Relaxed crystal structures

NiPdTe (P4/nmm), relaxed in r2SCAN+rVV10:
{"group": "P4/nmm", "origin": 2, "cell": {"a": 4.027, "c": 6.157}, "sites": [["Ni", "2a", 0.75, 0.25, 0], ["Te", "2c", 0.25, 0.25, 0.2657], ["Pd", "2c", 0.25, 0.25, 0.714]]}

NiRhTe (P4/nmm), relaxed in r2SCAN+rVV10:
{"group": "P4/nmm", "origin": 2, "cell": {"a": 3.89, "c": 6.209}, "sites": [["Ni", "2a", 0.75, 0.25, 0], ["Te", "2c", 0.25, 0.25, 0.2657], ["Rh", "2c", 0.25, 0.25, 0.6878]]}

NiSeS (Pmn21), relaxed in r2SCAN+rVV10:
{"group": "Pmn2_1", "cell": {"a": 3.627, "b": 4.777, "c": 5.84}, "sites": [["Ni", "2a", 0, 0.7675, 0], ["S", "2a", 0, 0.9387, 0.3833], ["Se", "2a", 0, 0.5614, 0.6136]]}

NiAuGa (P4mm), relaxed in r2SCAN+rVV10:
{"group": "P4mm", "cell": {"a": 2.885, "c": 9.908}, "sites": [["Ni", "1a", 0, 0, 0], ["Ga", "1b", 0.5, 0.5, 0.1307], ["Ni", "1a", 0, 0, 0.2778], ["Ga", "1b", 0.5, 0.5, 0.4204], ["Au", "1a", 0, 0, 0.6079], ["Au", "1b", 0.5, 0.5, 0.8236]]}

NiPdBe (P4/nmm), relaxed in r2SCAN+rVV10:
{"group": "P4/nmm", "origin": 2, "cell": {"a": 2.674, "c": 9.02}, "sites": [["Ni", "2c", 0.25, 0.25, 0.0853], ["Be", "2c", 0.25, 0.25, 0.7787], ["Pd", "2c", 0.25, 0.25, 0.3823]]}

NiAuBe (P4mm), relaxed in r2SCAN+rVV10:
{"group": "P4mm", "cell": {"a": 2.731, "c": 9.374}, "sites": [["Ni", "1a", 0, 0, 0], ["Be", "1b", 0.5, 0.5, 0.1289], ["Ni", "1a", 0, 0, 0.2623], ["Be", "1b", 0.5, 0.5, 0.3858], ["Au", "1a", 0, 0, 0.5533], ["Au", "1b", 0.5, 0.5, 0.7997]]}

NiPdTe (P21/m), relaxed in r2SCAN+rVV10:
{"group": "P2_1/m", "cell": {"a": 4.069, "b": 4.013, "c": 6.097, "beta": 98.37}, "sites": [["Ni", "2e", 0.7435, 0.25, -0.0038], ["Te", "2e", 0.2913, 0.25, 0.2631], ["Pd", "2e", 0.1834, 0.25, 0.6976]]}

NiAsSe (Pmn21), relaxed in r2SCAN+rVV10:
{"group": "Pmn2_1", "cell": {"a": 3.639, "b": 4.816, "c": 5.791}, "sites": [["Ni", "2a", 0, 0.7571, 0], ["As", "2a", 0, 0.9629, 0.3709], ["Se", "2a", 0, 0.5483, 0.6247]]}

TiNiAu (P4/nmm), relaxed in vdW-DF-cx:
{"group": "P4/nmm", "origin": 2, "cell": {"a": 3.215, "c": 8.311}, "sites": [["Ni", "2c", 0.25, 0.25, 0.0757], ["Ti", "2c", 0.25, 0.25, 0.7833], ["Au", "2c", 0.25, 0.25, 0.3964]]}

NiAuZn (P4mm), relaxed in r2SCAN+rVV10:
{"group": "P4mm", "cell": {"a": 2.801, "c": 10.297}, "sites": [["Ni", "1a", 0, 0, 0], ["Zn", "1b", 0.5, 0.5, 0.1392], ["Ni", "1a", 0, 0, 0.2826], ["Zn", "1b", 0.5, 0.5, 0.428], ["Au", "1a", 0, 0, 0.612], ["Au", "1b", 0.5, 0.5, 0.8273]]}

NiAuZn (P4/nmm), relaxed in r2SCAN+rVV10:
{"group": "P4/nmm", "origin": 2, "cell": {"a": 2.923, "c": 9.484}, "sites": [["Ni", "2c", 0.25, 0.25, 0.0695], ["Zn", "2c", 0.25, 0.25, 0.7936], ["Au", "2c", 0.25, 0.25, 0.3885]]}

NiAuAl (P4/nmm), relaxed in r2SCAN+rVV10:
{"group": "P4/nmm", "origin": 2, "cell": {"a": 3, "c": 9.108}, "sites": [["Ni", "2c", 0.25, 0.25, 0.0764], ["Al", "2c", 0.25, 0.25, 0.7966], ["Au", "2c", 0.25, 0.25, 0.3848]]}

NiTeSe (Pmn21), relaxed in r2SCAN+D4:
{"group": "Pmn2_1", "cell": {"a": 3.849, "b": 5.178, "c": 6.232}, "sites": [["Ni", "2a", 0, 0.766, 0], ["Se", "2a", 0, 0.9538, 0.3744], ["Te", "2a", 0, 0.5467, 0.6222]]}

NiAuZn (P4mm), relaxed in vdW-DF-cx:
{"group": "P4mm", "cell": {"a": 2.804, "c": 10.33}, "sites": [["Ni", "1a", 0, 0, 0], ["Zn", "1b", 0.5, 0.5, 0.1403], ["Ni", "1a", 0, 0, 0.2849], ["Zn", "1b", 0.5, 0.5, 0.4312], ["Au", "1a", 0, 0, 0.6146], ["Au", "1b", 0.5, 0.5, 0.8276]]}

BiNiSe (Pmn21), relaxed in r2SCAN+rVV10:
{"group": "Pmn2_1", "cell": {"a": 3.844, "b": 5.145, "c": 6.212}, "sites": [["Ni", "2a", 0, 0.7131, 0], ["Bi", "2a", 0, 0.9734, 0.366], ["Se", "2a", 0, 0.5348, 0.6392]]}
